Relaxed structures: monolayer WSi2N4 on Pb(100)

The learned potential PET-MAD placed the sheet on the contact. DFT then relaxed the sheet and the contact's outer planes.

The sheet on a slab of the contact (N20Pb12Si10W5), relaxed in r2SCAN+rVV10:
47
Lattice="0 5.0088 0 -7.2296 -2.5044 0 0 0 31.8982" pbc="T T F"
Pb -2.41 0 6.995
Pb -4.82 2.504 6.995
Pb 0 2.504 6.995
Pb -4.82 0 9.305
Pb 0 0 9.305
Pb -2.41 2.504 9.305
Pb -2.41 0 12.046
Pb -4.82 2.504 12.046
Pb 0 2.504 12.046
Pb -4.821 0.005 14.35
Pb -0.001 0 14.352
Pb -2.41 2.512 14.351
N -5.683 -1.643 17.946
N -7.129 0.861 17.945
N -4.237 0.861 17.948
N -1.345 0.861 17.946
N -2.791 3.366 17.947
Si -7.128 -0.808 18.437
Si -4.237 -0.808 18.439
Si -5.683 1.696 18.438
Si -2.791 1.696 18.439
Si -1.345 4.201 18.438
N -7.128 -0.808 20.171
N -4.237 -0.808 20.172
N -5.682 1.696 20.171
N -2.79 1.696 20.172
N -1.344 4.201 20.171
W -5.682 0.027 21.423
W -2.79 0.027 21.423
W -7.128 2.531 21.422
W -4.236 2.531 21.423
W -1.344 2.531 21.423
N -7.128 -0.808 22.674
N -4.236 -0.808 22.674
N -5.682 1.696 22.674
N -2.79 1.696 22.674
N -1.344 4.201 22.674
Si -7.128 -0.808 24.408
Si -4.236 -0.808 24.408
Si -5.682 1.697 24.408
Si -2.79 1.697 24.408
Si -1.344 4.201 24.408
N -5.682 -1.643 24.901
N -7.128 0.862 24.901
N -4.236 0.862 24.901
N -1.344 0.862 24.901
N -2.79 3.366 24.901

The sheet on a slab of the contact (N20Pb15Si10W5), relaxed in r2SCAN+rVV10:
50
Lattice="0 5.0088 0 -7.2296 -2.5044 0 0 0 34.3466" pbc="T T F"
Pb -4.82 0 6.942
Pb 0 0 6.942
Pb -2.41 2.504 6.942
Pb -2.41 0 9.291
Pb -4.82 2.504 9.291
Pb 0 2.504 9.291
Pb -4.82 0 11.915
Pb 0 0 11.915
Pb -2.41 2.504 11.915
Pb -2.41 0 14.522
Pb -4.82 2.504 14.522
Pb 0 2.504 14.522
Pb -4.825 0.001 16.88
Pb -7.222 2.506 16.88
Pb -2.41 2.498 16.874
N -5.305 0.114 20.422
N -2.413 0.115 20.42
N -6.751 2.619 20.422
N -3.859 2.619 20.421
N -0.967 2.619 20.421
Si -5.304 -1.556 20.913
Si -6.752 0.948 20.913
Si -3.858 0.95 20.913
Si -0.968 0.95 20.912
Si -2.413 3.455 20.912
N -5.305 -1.555 22.646
N -6.751 0.949 22.646
N -3.859 0.949 22.646
N -0.967 0.949 22.646
N -2.413 3.454 22.646
W -6.751 -0.721 23.897
W -3.859 -0.721 23.897
W -5.305 1.784 23.897
W -2.413 1.784 23.897
W -0.967 4.288 23.897
N -5.305 -1.556 25.148
N -6.751 0.949 25.148
N -3.859 0.949 25.148
N -0.967 0.949 25.148
N -2.413 3.453 25.148
Si -5.305 -1.556 26.882
Si -6.751 0.949 26.882
Si -3.859 0.949 26.882
Si -0.967 0.949 26.882
Si -2.413 3.453 26.882
N -5.305 0.114 27.375
N -2.413 0.114 27.375
N -6.751 2.619 27.375
N -3.859 2.619 27.375
N -0.967 2.618 27.375
